Relaxed structures: Fm-3m Pb(100) on I41md TaAs(001)

1 cell of Pb(100) on 1 of TaAs(001), with [01-1] along [010]; the film is strained by −2.0% and −2.0% in the plane and +3.8% along its normal. The learned potential PET-MAD placed the film on the substrate, for up to three pairs of terminations. DFT then relaxed up to 6 Å on each side of the interface, with the rest of the substrate held and the rest of the film rigid, and the same atoms of each slab alone.

The interface (As4Pb5Ta4), relaxed in r2SCAN+rVV10:
13
Lattice="3.4374 0 0 0 3.4374 0 0 0 35.84" pbc="T T F"
As 0.003 1.709 6.636
Ta 1.725 3.426 7.594
As 0.004 3.435 9.598
Ta 1.722 1.717 10.581
As 1.749 0.004 12.525
Ta 0.035 1.724 13.493
As 1.762 1.744 15.452
Ta 0.052 0.029 16.401
Pb 1.901 1.8 18.609
Pb 0.324 0.148 21.197
Pb 2.115 1.887 23.696
Pb 0.39 0.163 26.358
Pb 2.113 1.883 28.82

The strained slab of Fm-3m Pb(100) alone (Pb5), relaxed in r2SCAN+rVV10:
5
Lattice="3.4374 0 0 0 3.4374 0 0 0 24" pbc="T T F"
Pb 2.809 2.376 6.945
Pb 1.089 0.657 9.298
Pb 2.811 2.378 11.992
Pb 1.086 0.654 14.654
Pb 2.808 2.374 17.116
